Relaxed point defects in AlGeTe (R-3m)

Each is one defect in a periodic cell, named by the atoms that it adds and removes. Nearby atoms may have rearranged, and its site needn't be the most stable one. Unless it was free, the lattice is the bulk crystal's, which may come from another functional.

Ge in place of one Al atom (Al15Ge17Te16, charge -1), relaxed in r2SCAN+rVV10:
48
Lattice="2.0277 -10.5361 0 -10.1383 -3.512 0 0 -4.6827 -11.8415" pbc="T T T"
Ge -0.001 -6.998 -11.46
Ge -6.083 -17.556 -11.432
Ge -8.08 -14.052 -11.443
Ge -4.052 -14.032 -11.432
Ge -0.002 -14.047 -11.44
Ge -6.08 -10.533 -11.436
Ge -4.053 -7.033 -11.432
Ge -2.05 -10.554 -11.286
Al -8.112 -14.061 -8.981
Al -0.003 -14.068 -8.98
Al -4.068 -14.049 -8.972
Al -6.073 -10.551 -8.977
Al -4.061 -7.05 -8.976
Al -8.118 -7.037 -8.978
Al -0.011 -7.049 -9.001
Al -2.055 -10.575 -8.849
Te -6.083 -15.239 -7.701
Te -8.116 -11.719 -7.72
Te 0.021 -11.74 -7.675
Te -6.088 -8.214 -7.707
Te -2.024 -8.191 -7.68
Te -4.056 -4.703 -7.72
Te 0.003 -4.712 -7.721
Te -4.095 -11.745 -7.627
Te -4.105 -7.033 -4.204
Te 0.027 -7.008 -4.212
Te -1.986 -3.45 -4.23
Te -8.102 -14.002 -4.097
Te -4.037 -14.044 -4.067
Te -6.086 -10.501 -4.095
Te -2.048 -10.508 -4.077
Te -8.233 -7.047 -4.016
Al -8.137 -11.651 -2.88
Al -4.062 -11.702 -2.858
Al 0.012 -11.711 -2.901
Al -6.172 -8.106 -2.916
Al -2.031 -8.076 -2.912
Al -8.094 -4.746 -2.903
Al -3.937 -4.717 -2.911
Ge -1.236 -5.364 -2.375
Ge -6.07 -8.177 -0.451
Ge -8.119 -11.702 -0.42
Ge -4.059 -11.693 -0.4
Ge -2.027 -8.166 -0.421
Ge -8.106 -4.664 -0.437
Ge -4.038 -4.69 -0.417
Ge -2.044 -1.165 -0.437
Ge -0.016 -4.686 -0.325

Ge in place of one Al atom (Al15Ge17Te16, charge -3), loosely relaxed in r2SCAN+rVV10:
48
Lattice="2.0277 -10.5361 0 -10.1383 -3.512 0 0 -4.6827 -11.8415" pbc="T T T"
Ge -6.132 -17.587 -11.461
Ge -0.042 -14.095 -11.49
Ge -6.043 -10.557 -11.478
Ge -0.021 -7.127 -11.509
Ge -8.026 -14.107 -11.406
Ge -4.04 -7.063 -11.446
Ge -4.128 -14.144 -11.264
Ge -2.114 -10.622 -11.247
Al -8.079 -14.104 -8.973
Al -0.06 -14.092 -9.034
Al -6.053 -10.578 -9.011
Al -4.075 -7.057 -8.991
Al -0.063 -7.111 -9.048
Al -8.176 -7.014 -8.997
Al -4.205 -14.133 -8.831
Al -2.146 -10.58 -8.835
Te -8.122 -11.727 -7.765
Te -0.016 -11.733 -7.758
Te -6.127 -8.224 -7.752
Te -0.052 -4.751 -7.789
Te -4.096 -4.729 -7.697
Te -2.066 -8.205 -7.641
Te -6.185 -15.322 -7.505
Te -4.153 -11.783 -7.545
Te -2.173 -3.175 -4.657
Te 0.148 -6.854 -4.422
Te -4.02 -6.944 -4.171
Te -8.058 -13.964 -4.062
Te -6.033 -10.446 -4.059
Te -3.938 -13.992 -3.956
Te -2.016 -10.27 -3.962
Te -8.234 -7.01 -3.924
Al -0.013 -11.725 -3.024
Al -8.186 -11.557 -2.961
Al -3.528 -4.624 -2.958
Al -6.096 -8.028 -2.916
Al -8.029 -4.68 -2.874
Al -3.987 -11.619 -2.824
Al -1.936 -7.832 -2.716
Ge -1.079 -5.5 -2.354
Ge -8.166 -11.713 -0.482
Ge -3.998 -4.7 -0.485
Ge -2.034 -1.226 -0.522
Ge -4.082 -11.734 -0.361
Ge -6.042 -8.225 -0.445
Ge -8.128 -4.721 -0.409
Ge -2.174 -8.257 -0.309
Ge -0.026 -4.873 -0.265

Ge in place of one Al atom (Al15Ge17Te16, charge -5), loosely relaxed in r2SCAN+rVV10:
48
Lattice="2.0277 -10.5361 0 -10.1383 -3.512 0 0 -4.6827 -11.8415" pbc="T T T"
Ge -0.002 -13.986 -11.472
Ge -6.009 -10.534 -11.464
Ge -4.089 -7.002 -11.499
Ge -4.046 -14.042 -11.372
Ge -2.014 -10.584 -11.369
Ge -0.011 -7.022 -11.438
Ge -6.113 -17.543 -11.332
Ge -8.068 -14.101 -11.349
Al -4.149 -7.039 -9.06
Al 0.019 -14.005 -9.025
Al -5.99 -10.556 -9.021
Al -2.085 -10.622 -8.956
Al -0.018 -7.029 -8.996
Al -8.044 -14.153 -8.932
Al -4.14 -14.132 -8.925
Al -8.094 -7.022 -8.896
Te -8.042 -11.718 -7.839
Te -2.113 -8.216 -7.83
Te -4.041 -4.713 -7.746
Te -0.033 -4.685 -7.692
Te -4.083 -11.786 -7.607
Te -0.013 -11.698 -7.65
Te -6.055 -8.257 -7.64
Te -6.085 -15.283 -7.481
Te -0.004 -7.591 -5.152
Te -6.171 -10.443 -4.091
Te -8.07 -6.924 -4.061
Te -3.968 -6.95 -4.086
Te -1.949 -3.421 -4.131
Te -4.063 -13.955 -3.982
Te -2.114 -10.378 -3.964
Te -8.091 -13.913 -3.921
Al -8.578 -11.202 -2.953
Al -1.566 -7.693 -2.956
Al -0.041 -11.666 -2.933
Al -6.073 -8.08 -2.893
Al -3.912 -4.589 -2.936
Al -4.131 -11.58 -2.828
Al -8.127 -4.676 -2.811
Ge -0.001 -5.723 -2.572
Ge -8.099 -11.691 -0.524
Ge -2.051 -8.176 -0.534
Ge -3.987 -4.676 -0.464
Ge -4.139 -11.677 -0.379
Ge -6.08 -8.217 -0.409
Ge -2.039 -1.128 -0.448
Ge -8.091 -4.663 -0.339
Ge 0.018 -4.734 -0.293

Ge in place of one Al atom (Al15Ge17Te16, charge -2, atomic moments summing to 0.4 μB), loosely relaxed in r2SCAN+rVV10:
48
Lattice="2.0277 -10.5361 0 -10.1383 -3.512 0 0 -4.6827 -11.8415" pbc="T T T"
Ge -0.013 -14.061 -11.464
Ge 0 -7.06 -11.49
Ge -6.086 -17.564 -11.438
Ge -8.038 -14.084 -11.394
Ge -4.055 -14.075 -11.37
Ge -6.049 -10.548 -11.444
Ge -4.042 -7.048 -11.444
Ge -2.054 -10.576 -11.275
Al -0.04 -14.083 -9.001
Al -6.072 -10.579 -8.984
Al -4.077 -7.065 -8.987
Al -0.034 -7.095 -9.032
Al -8.147 -7.028 -8.979
Al -8.118 -14.099 -8.948
Al -4.133 -14.103 -8.915
Al -2.103 -10.591 -8.849
Te -0.03 -4.738 -7.762
Te -0.017 -11.756 -7.683
Te -8.132 -11.734 -7.73
Te -6.109 -8.23 -7.728
Te -2.043 -8.21 -7.678
Te -4.08 -4.729 -7.71
Te -6.121 -15.286 -7.595
Te -4.134 -11.779 -7.59
Te -2.078 -3.355 -4.399
Te 0.087 -6.975 -4.308
Te -4.105 -6.991 -4.207
Te -8.089 -13.993 -4.08
Te -6.066 -10.481 -4.082
Te -4.011 -14.003 -4.048
Te -2.037 -10.379 -4.025
Te -8.222 -7.014 -3.969
Al -0.015 -11.71 -2.951
Al -8.146 -11.622 -2.902
Al -4.021 -11.65 -2.851
Al -6.145 -8.085 -2.901
Al -1.991 -7.881 -2.853
Al -8.063 -4.705 -2.88
Al -3.863 -4.672 -2.94
Ge -1.117 -5.33 -2.429
Ge -2.034 -1.188 -0.473
Ge -8.125 -11.707 -0.435
Ge -4.059 -11.708 -0.391
Ge -6.048 -8.204 -0.435
Ge -2.066 -8.18 -0.395
Ge -8.098 -4.684 -0.414
Ge -4.009 -4.701 -0.442
Ge 0.004 -4.779 -0.287

Ge in place of one Al atom (Al15Ge17Te16, charge -4, atomic moments summing to 0.4 μB), loosely relaxed in r2SCAN+rVV10:
48
Lattice="2.0277 -10.5361 0 -10.1383 -3.512 0 0 -4.6827 -11.8415" pbc="T T T"
Ge 0.001 -14.002 -11.455
Ge -6.019 -10.535 -11.458
Ge -4.08 -7.007 -11.499
Ge -6.125 -17.546 -11.385
Ge -8.071 -14.078 -11.352
Ge -4.04 -14.026 -11.419
Ge -2.019 -10.566 -11.36
Ge -0.007 -6.984 -11.418
Al -4.113 -7.034 -9.061
Al -4.1 -14.081 -8.961
Al 0.012 -14.012 -9.008
Al -6.005 -10.562 -9.017
Al -0.017 -7.018 -8.979
Al -8.042 -14.122 -8.929
Al -2.067 -10.61 -8.94
Al -8.132 -7.036 -8.938
Te -8.051 -11.711 -7.804
Te -2.102 -8.212 -7.803
Te -4.045 -4.705 -7.751
Te 0.006 -11.702 -7.652
Te -6.069 -8.234 -7.702
Te -0.03 -4.677 -7.67
Te -6.05 -15.28 -7.56
Te -4.075 -11.767 -7.611
Te -0.005 -7.596 -5.048
Te -6.135 -10.444 -4.109
Te -4.006 -6.941 -4.116
Te -1.935 -3.465 -4.094
Te -4.075 -13.992 -4.012
Te -8.14 -6.998 -4.043
Te -8.079 -13.926 -3.922
Te -2.114 -10.405 -3.938
Al -8.474 -11.182 -2.96
Al -1.667 -7.671 -2.963
Al -0.023 -11.685 -2.933
Al -6.088 -8.085 -2.905
Al -3.937 -4.591 -2.932
Al -4.124 -11.63 -2.837
Al -8.133 -4.719 -2.835
Ge 0.006 -5.755 -2.484
Ge -8.124 -11.677 -0.512
Ge -2.02 -8.163 -0.515
Ge -4.001 -4.681 -0.462
Ge -2.039 -1.129 -0.452
Ge -4.128 -11.68 -0.388
Ge -6.083 -8.203 -0.427
Ge -8.087 -4.667 -0.368
Ge 0.011 -4.683 -0.265

Te in place of one Al atom (Al15Ge16Te17, charge +1), relaxed in r2SCAN+rVV10:
48
Lattice="2.0277 -10.5361 0 -10.1383 -3.512 0 0 -4.6827 -11.8415" pbc="T T T"
Ge -0.004 -9.411 -11.822
Ge -6.08 -17.563 -11.464
Ge 0.002 -14.048 -11.455
Ge -8.024 -14.121 -11.426
Ge -4.048 -14.061 -11.433
Ge -2.112 -10.597 -11.407
Ge -6.07 -10.54 -11.41
Ge -4.07 -7.014 -11.408
Ge 0.001 -6.936 -11.324
Al -4.044 -14.061 -8.975
Al 0.011 -14.092 -8.995
Al -8.11 -7.061 -9
Al -8.097 -14.074 -8.944
Al -6.08 -10.557 -8.945
Al -2.043 -10.558 -8.927
Al -4.045 -7.041 -8.947
Al 0.005 -7.034 -8.841
Te -6.056 -15.263 -7.726
Te 0.008 -11.751 -7.73
Te -8.088 -11.747 -7.672
Te -4.057 -11.739 -7.682
Te -6.082 -8.207 -7.701
Te -2.034 -8.225 -7.663
Te -4.038 -4.694 -7.706
Te 0.013 -4.67 -7.671
Te -7.988 -6.964 -4.284
Te -2.139 -3.46 -4.279
Te -8.116 -14 -4.181
Te -4.017 -13.96 -4.158
Te -2.059 -10.444 -4.153
Te -6.097 -10.523 -4.147
Te -4.088 -6.993 -4.146
Te -0.019 -6.876 -4.089
Al -8.209 -11.626 -2.952
Al -4.042 -11.637 -2.886
Al -0.031 -11.628 -2.938
Al -6.063 -8.213 -2.879
Al -1.954 -8.092 -2.926
Al -4.086 -4.681 -2.874
Al -8.089 -4.609 -2.943
Te -0.001 -3.474 -2.43
Ge -8.116 -11.747 -0.487
Ge -2.04 -8.225 -0.46
Ge -4.061 -11.702 -0.431
Ge -6.068 -8.176 -0.419
Ge -8.079 -4.687 -0.444
Ge -4.074 -4.649 -0.412
Ge -2.066 -1.172 -0.438

Te in place of one Al atom (Al15Ge16Te17, charge -3), relaxed in r2SCAN+rVV10:
48
Lattice="2.0277 -10.5361 0 -10.1383 -3.512 0 0 -4.6827 -11.8415" pbc="T T T"
Ge -0.07 -9.336 -11.796
Ge -6.097 -17.603 -11.473
Ge -8.04 -14.069 -11.493
Ge -4.048 -14.004 -11.502
Ge -4.013 -7.053 -11.454
Ge 0.017 -14.066 -11.426
Ge -6.052 -10.543 -11.439
Ge -2.145 -10.555 -11.269
Ge -0.034 -6.936 -11.221
Al -8.074 -14.031 -9.06
Al 0.011 -14.057 -8.975
Al -4.097 -14.014 -9.043
Al -6.049 -10.586 -8.985
Al -8.145 -7.061 -9.013
Al -4.044 -7.075 -9.026
Al -2.133 -10.534 -8.853
Al -0.027 -6.967 -8.802
Te -6.078 -15.238 -7.757
Te 0.013 -11.656 -7.8
Te -6.08 -8.226 -7.76
Te -4.109 -4.713 -7.823
Te -8.081 -11.736 -7.703
Te -4.108 -11.771 -7.57
Te -2.075 -8.187 -7.604
Te 0.005 -4.611 -7.59
Te -2.501 -3.206 -4.952
Te -7.927 -6.996 -4.356
Te 0.099 -7.16 -4.313
Te -8.044 -14.173 -4.074
Te -3.899 -7 -4.097
Te -6.029 -10.55 -4.036
Te -4.019 -14.094 -3.921
Te -1.944 -10.539 -3.893
Al -8.16 -11.756 -2.96
Al -6.061 -8.087 -3
Al -3.611 -4.585 -2.973
Al 0.177 -12.142 -2.933
Al -1.834 -8.118 -2.892
Al -8.068 -4.872 -2.888
Al -3.993 -11.733 -2.818
Te -0.845 -4.175 -2.377
Ge -8.126 -11.728 -0.482
Ge -6.075 -8.147 -0.531
Ge -4.051 -4.682 -0.513
Ge -2.011 -1.178 -0.468
Ge -4.047 -11.713 -0.369
Ge -1.98 -8.14 -0.413
Ge -8.14 -4.759 -0.4

Te in place of one Al atom (Al15Ge16Te17, charge -5), loosely relaxed in r2SCAN+rVV10:
48
Lattice="2.0277 -10.5361 0 -10.1383 -3.512 0 0 -4.6827 -11.8415" pbc="T T T"
Ge -0.001 -9.258 -11.711
Ge -4.025 -13.989 -11.561
Ge -6.033 -17.587 -11.549
Ge -7.99 -14.026 -11.452
Ge -6.01 -10.504 -11.494
Ge -3.969 -7.005 -11.354
Ge 0.049 -14.012 -11.337
Ge -2.09 -10.526 -11.334
Ge -0.009 -6.866 -11.081
Al -4.079 -14.006 -9.107
Al -8.112 -7.084 -9.082
Al -8.065 -13.978 -9.025
Al -6.06 -10.556 -9.041
Al 0.006 -13.984 -8.898
Al -2.076 -10.484 -8.903
Al -4.013 -7.009 -8.949
Al 0.004 -6.917 -8.679
Te -6.043 -15.232 -7.808
Te -6.068 -8.225 -7.767
Te -4.126 -4.641 -7.759
Te -4.085 -11.747 -7.663
Te 0.034 -11.571 -7.72
Te -8.021 -11.708 -7.62
Te 0.033 -4.518 -7.552
Te -2.067 -8.168 -7.544
Te -2.301 -3.354 -4.986
Te -7.745 -6.99 -4.591
Te -2.025 -10.382 -4.229
Te 0.162 -7.076 -4.209
Te -8.272 -14.222 -3.94
Te -4.338 -14.143 -3.93
Te -5.936 -10.609 -3.917
Te -3.894 -6.801 -3.904
Al -6.005 -8.098 -3.057
Al -3.943 -3.897 -2.959
Al -0.405 -12.17 -2.861
Al -3.685 -11.893 -2.869
Al -8.102 -11.782 -2.924
Al -1.849 -8.087 -2.945
Al -8.758 -5.451 -2.756
Te -0.542 -3.907 -2.317
Ge -6.067 -8.112 -0.574
Ge -3.989 -4.583 -0.533
Ge -8.108 -11.688 -0.443
Ge -3.952 -11.703 -0.426
Ge -1.927 -8.149 -0.444
Ge -8.149 -4.776 -0.42
Ge -1.996 -1.125 -0.404

Te in place of one Al atom (Al15Ge16Te17, charge -2, atomic moments summing to 0.6 μB), loosely relaxed in r2SCAN+rVV10:
48
Lattice="2.0277 -10.5361 0 -10.1383 -3.512 0 0 -4.6827 -11.8415" pbc="T T T"
Ge -0.037 -9.373 -11.818
Ge -6.081 -17.604 -11.46
Ge -8.014 -14.082 -11.467
Ge 0.021 -14.091 -11.479
Ge -4.047 -14.02 -11.486
Ge -6.048 -10.536 -11.455
Ge -4.028 -7.052 -11.441
Ge -2.124 -10.559 -11.264
Ge -0.018 -6.971 -11.242
Al 0.017 -14.09 -9.019
Al -8.063 -14.039 -9.032
Al -4.087 -14.024 -9.027
Al -6.042 -10.571 -8.985
Al -8.13 -7.059 -9
Al -4.036 -7.087 -9.002
Al -2.125 -10.541 -8.843
Al -0.024 -6.984 -8.816
Te 0.019 -11.695 -7.825
Te -4.088 -4.719 -7.825
Te -6.067 -15.244 -7.738
Te -8.08 -11.73 -7.703
Te -6.077 -8.224 -7.736
Te -4.104 -11.772 -7.58
Te -2.056 -8.195 -7.59
Te 0.002 -4.627 -7.618
Te -2.525 -3.187 -4.925
Te -7.983 -7.001 -4.296
Te 0.079 -7.05 -4.207
Te -8.061 -14.118 -4.104
Te -6.023 -10.541 -4.07
Te -3.941 -6.993 -4.119
Te -4.038 -14.084 -3.944
Te -1.947 -10.505 -3.933
Al 0.155 -12.075 -2.975
Al -6.073 -8.103 -2.982
Al -3.668 -4.591 -2.99
Al -8.127 -11.723 -2.939
Al -1.893 -8.113 -2.877
Al -8.088 -4.825 -2.888
Al -3.992 -11.717 -2.836
Te -0.817 -4.234 -2.418
Ge -8.104 -11.734 -0.467
Ge -6.064 -8.156 -0.515
Ge -4.029 -4.673 -0.495
Ge -2.01 -1.229 -0.469
Ge -4.046 -11.713 -0.385
Ge -1.993 -8.151 -0.404
Ge -8.137 -4.749 -0.405

Te in place of one Ge atom (Al16Ge15Te17, charge -2), loosely relaxed in r2SCAN+rVV10:
48
Lattice="2.0277 -10.5361 0 -10.1383 -3.512 0 0 -4.6827 -11.8415" pbc="T T T"
Ge -5.951 -17.493 -11.38
Ge -3.89 -14.145 -11.368
Ge 0.108 -13.993 -11.414
Ge -6.213 -10.541 -11.424
Ge -3.943 -7.065 -11.439
Ge -2.978 -11.167 -11.108
Te -0.931 -9.497 -11.064
Al -8.536 -13.922 -9.494
Al -0.125 -7.219 -9.402
Al -0.038 -14.094 -8.978
Al -6.184 -10.598 -8.952
Al -8.16 -7.054 -8.959
Al -4.079 -7.088 -8.971
Al -4.134 -14.073 -8.92
Al -2.293 -10.679 -8.776
Te -6.343 -15.171 -7.994
Te -8.31 -11.777 -7.904
Te -0.049 -4.852 -7.881
Te -0.053 -11.744 -7.793
Te -6.122 -8.228 -7.687
Te -2.06 -8.218 -7.699
Te -4.09 -4.74 -7.708
Te -4.311 -11.832 -7.451
Te -8.018 -14.018 -4.226
Te -3.834 -13.956 -4.237
Te -1.938 -10.455 -4.22
Te -3.899 -6.943 -4.229
Te -6.005 -10.476 -4.056
Te -8.048 -7.004 -3.787
Te 0.135 -6.735 -3.671
Te -1.65 -3.607 -3.556
Al -7.908 -4.527 -2.963
Al -8.038 -11.746 -2.867
Al -3.93 -11.651 -2.891
Al 0.067 -11.637 -2.909
Al -1.906 -8.126 -2.903
Al -5.849 -8.09 -2.848
Al -3.93 -4.662 -2.849
Al 0.549 -4.335 -1.527
Ge -1.955 -8.332 -0.462
Ge -7.995 -4.448 -0.526
Ge -1.995 -1.065 -0.469
Ge -7.966 -11.718 -0.434
Ge -3.959 -11.744 -0.414
Ge -5.821 -8.192 -0.41
Ge -4.242 -4.715 -0.421
Ge -7.988 -9.259 -0.073
Ge 0.172 -2.199 -0.031

Te in place of one Ge atom (Al16Ge15Te17, charge +1, atomic moments summing to 0.4 μB), relaxed in r2SCAN+rVV10:
48
Lattice="2.0277 -10.5361 0 -10.1383 -3.512 0 0 -4.6827 -11.8415" pbc="T T T"
Ge -6.048 -17.567 -11.427
Ge -4.033 -14.077 -11.422
Ge 0.003 -14.014 -11.419
Ge -2.294 -10.696 -11.354
Ge -6.102 -10.559 -11.413
Ge -4.077 -7.008 -11.43
Ge 0.004 -6.722 -11.365
Ge -7.819 -14.219 -11.346
Al -4.041 -14.074 -8.959
Al 0.014 -14.081 -8.958
Al -6.061 -10.569 -8.953
Al -8.1 -7.05 -8.964
Al -4.059 -7.042 -8.974
Al -8.062 -14.099 -8.902
Al -2.034 -10.584 -8.913
Al 0.016 -7.026 -8.924
Te -6.028 -15.27 -7.66
Te -4.058 -11.755 -7.663
Te -8.096 -11.741 -7.706
Te 0.02 -11.739 -7.699
Te -6.066 -8.23 -7.711
Te -2.015 -8.222 -7.729
Te -4.034 -4.714 -7.704
Te 0.02 -4.686 -7.672
Te -8.122 -14.022 -4.156
Te -4.068 -14.014 -4.161
Te -6.088 -10.51 -4.169
Te -2.042 -10.504 -4.164
Te -8.103 -6.987 -4.168
Te -4.067 -6.993 -4.165
Te -0.009 -7.025 -4.178
Te -2.08 -3.463 -4.161
Al -0.023 -4.656 -3.057
Al -8.097 -11.681 -2.907
Al -4.059 -11.678 -2.895
Al -0.012 -11.656 -2.892
Al -6.08 -8.181 -2.907
Al -2.046 -8.172 -2.904
Al -4.088 -4.669 -2.89
Al -8.113 -4.647 -2.901
Ge -8.085 -11.775 -0.451
Ge -4.073 -11.693 -0.438
Ge -6.008 -8.181 -0.45
Ge -2.036 -8.237 -0.448
Ge -8.069 -4.657 -0.445
Ge -4.134 -4.653 -0.431
Te 0.007 -4.687 -0.377
Ge -2.092 -1.111 -0.433

Te in place of one Ge atom (Al16Ge15Te17, charge -1, atomic moments summing to 0.6 μB), loosely relaxed in r2SCAN+rVV10:
48
Lattice="2.0277 -10.5361 0 -10.1383 -3.512 0 0 -4.6827 -11.8415" pbc="T T T"
Ge -8.01 -13.958 -11.794
Ge -6.009 -17.526 -11.37
Ge 0.043 -14.002 -11.404
Ge -6.179 -10.481 -11.391
Ge -4.015 -7.002 -11.446
Ge -4.009 -14.179 -11.341
Te -0.751 -9.803 -11.278
Ge -2.992 -11.14 -11.145
Al -0.027 -7.158 -9.383
Al -8.201 -14.043 -9.295
Al -0.016 -14.093 -8.964
Al -4.092 -7.052 -8.982
Al -4.101 -14.086 -8.873
Al -6.118 -10.583 -8.914
Al -8.127 -7.067 -8.935
Al -2.261 -10.716 -8.835
Te -8.245 -11.773 -7.881
Te -2.012 -8.244 -7.864
Te -0.023 -4.856 -7.856
Te -6.223 -15.231 -7.785
Te -0.008 -11.722 -7.805
Te -6.092 -8.219 -7.656
Te -4.056 -4.733 -7.672
Te -4.255 -11.838 -7.428
Te -8.033 -13.977 -4.193
Te -3.871 -13.937 -4.233
Te -1.956 -10.417 -4.231
Te -3.913 -6.929 -4.207
Te -6.032 -10.438 -4.077
Te -8.072 -6.981 -3.872
Te -1.692 -3.541 -3.707
Te 0.121 -6.674 -3.615
Al -7.931 -4.526 -2.951
Al -3.959 -11.622 -2.918
Al 0.036 -11.61 -2.925
Al -5.9 -8.065 -2.862
Al -1.936 -8.113 -2.875
Al -3.929 -4.614 -2.881
Al -8.036 -11.701 -2.84
Al 0.463 -4.369 -1.731
Ge -8.048 -4.502 -0.508
Ge -2.035 -1.072 -0.482
Ge -8.029 -11.725 -0.405
Ge -4.048 -11.746 -0.444
Ge -2.066 -8.396 -0.446
Ge -5.865 -8.121 -0.409
Ge -4.224 -4.647 -0.443
Ge 0.099 -2.288 -0.033

Te in place of one Ge atom (Al16Ge15Te17, charge -3, atomic moments summing to 0.4 μB), loosely relaxed in r2SCAN+rVV10:
48
Lattice="2.0277 -10.5361 0 -10.1383 -3.512 0 0 -4.6827 -11.8415" pbc="T T T"
Ge 0.207 -6.904 -11.82
Ge -5.954 -17.523 -11.394
Ge -3.896 -14.131 -11.385
Ge 0.128 -14.021 -11.397
Ge -6.19 -10.521 -11.448
Ge -3.912 -7.066 -11.412
Ge -2.939 -11.165 -11.101
Te -0.895 -9.476 -10.976
Al -8.615 -13.911 -9.496
Al -0.252 -7.163 -9.329
Al -6.228 -10.603 -8.968
Al -8.195 -7.058 -8.961
Al -4.158 -14.083 -8.937
Al -0.02 -14.096 -8.947
Al -4.062 -7.117 -8.937
Al -2.318 -10.668 -8.744
Te -6.338 -15.179 -7.977
Te -8.352 -11.766 -7.909
Te -0.051 -4.789 -7.755
Te -0.092 -11.754 -7.743
Te -6.163 -8.233 -7.7
Te -4.103 -4.74 -7.721
Te -4.362 -11.855 -7.465
Te -2.163 -8.282 -7.533
Te -7.988 -14.023 -4.251
Te -3.822 -13.944 -4.248
Te -1.933 -10.446 -4.202
Te -3.867 -6.929 -4.178
Te -5.978 -10.474 -4.045
Te -8.007 -7 -3.95
Te 0.158 -6.756 -3.79
Te -1.694 -3.562 -3.727
Al -7.89 -4.567 -3.014
Al -8.041 -11.738 -2.894
Al -3.905 -11.664 -2.869
Al 0.086 -11.638 -2.928
Al -5.873 -8.066 -2.879
Al -1.85 -8.116 -2.894
Al -3.902 -4.618 -2.856
Al 0.572 -4.317 -1.538
Ge -7.994 -4.468 -0.575
Ge -7.961 -11.731 -0.456
Ge -1.929 -8.341 -0.455
Ge -1.955 -1.088 -0.48
Ge -3.945 -11.752 -0.388
Ge -5.828 -8.182 -0.441
Ge -4.198 -4.711 -0.422
Ge -7.97 -9.277 -0.051

Te in place of one Ge atom (Al32Ge31Te33, charge +2), relaxed in r2SCAN+rVV10:
96
Lattice="8.1107 -4.6827 -11.8415 0 9.3654 -11.8415 8.1107 4.6827 11.8415" pbc="T T T"
Te 8.116 4.675 -19.558
Te 8.105 2.325 -15.985
Te 6.045 5.882 -15.981
Te 10.16 5.88 -15.986
Al 8.104 4.697 -14.917
Al 8.096 -2.328 -14.736
Al 2.01 8.212 -14.737
Al 14.181 8.212 -14.736
Ge 8.102 -2.348 -12.281
Ge 6.071 1.102 -12.302
Ge 10.154 1.086 -12.309
Ge 3.973 4.733 -12.306
Ge 12.249 4.713 -12.308
Ge 2.001 8.211 -12.282
Ge 6 8.243 -12.307
Ge 10.193 8.241 -12.301
Ge 14.196 8.206 -12.282
Te 8.125 4.676 -12.231
Ge 8.111 -0.016 -11.433
Ge 5.831 3.39 -11.39
Ge 10.396 3.364 -11.393
Ge 4.019 7.046 -11.425
Ge 12.181 7.033 -11.433
Ge 8.091 7.302 -11.389
Al 8.122 -0.035 -8.981
Al 4.036 7.03 -8.973
Al 12.197 7.025 -8.981
Al 6.081 3.504 -8.928
Al 10.162 3.493 -8.932
Al 8.112 7.02 -8.929
Te 6.091 -1.183 -7.721
Te 10.152 -1.181 -7.718
Te 4.054 2.324 -7.721
Te 8.119 2.325 -7.738
Te 12.19 2.323 -7.718
Te 2.026 5.843 -7.716
Te 10.153 5.846 -7.738
Te 14.204 5.839 -7.717
Te 6.077 5.852 -7.724
Te 4.06 9.366 -7.717
Te 8.118 9.365 -7.723
Te 12.175 9.357 -7.72
Te 4.026 0.02 -4.179
Te 8.098 0.019 -4.169
Te 12.163 0.02 -4.174
Te 2.013 3.511 -4.177
Te 6.074 3.523 -4.167
Te 10.126 3.526 -4.167
Te 14.181 3.514 -4.174
Te 4.058 7.029 -4.173
Te 8.102 7.038 -4.169
Te 12.149 7.036 -4.168
Te 6.083 10.56 -4.176
Te 10.112 10.561 -4.177
Al 6.059 -1.112 -2.916
Al 10.133 -1.116 -2.91
Al 4.047 2.358 -2.904
Al 8.101 2.365 -2.897
Al 12.149 2.357 -2.899
Al 2.056 5.839 -2.918
Al 14.151 5.842 -2.911
Al 6.089 5.858 -2.898
Al 10.118 5.86 -2.897
Al 4.089 9.358 -2.917
Al 8.099 9.374 -2.902
Al 12.109 9.367 -2.916
Ge 4.041 2.334 -0.45
Ge 8.112 2.345 -0.445
Ge 12.172 2.339 -0.446
Ge 6.094 5.848 -0.446
Ge 10.136 5.854 -0.444
Ge 8.112 9.384 -0.448
Ge 2.021 1.177 0.402
Ge 6.082 1.203 0.406
Ge 10.143 1.199 0.403
Ge 14.19 1.173 0.401
Ge 4.093 4.66 0.405
Ge 8.118 4.679 0.392
Ge 12.143 4.666 0.401
Ge 6.123 8.175 0.406
Ge 10.111 8.182 0.407
Ge 8.102 11.712 0.403
Al 8.125 4.67 2.846
Al 2.027 1.161 2.854
Al 6.083 1.169 2.86
Al 10.157 1.167 2.856
Al 14.205 1.158 2.852
Al 4.071 4.659 2.86
Al 12.174 4.66 2.855
Al 6.107 8.186 2.86
Al 10.136 8.189 2.862
Al 8.114 11.704 2.855
Te 6.102 3.506 4.123
Te 10.146 3.503 4.122
Te 8.121 7.003 4.123
Te 8.095 4.698 7.682
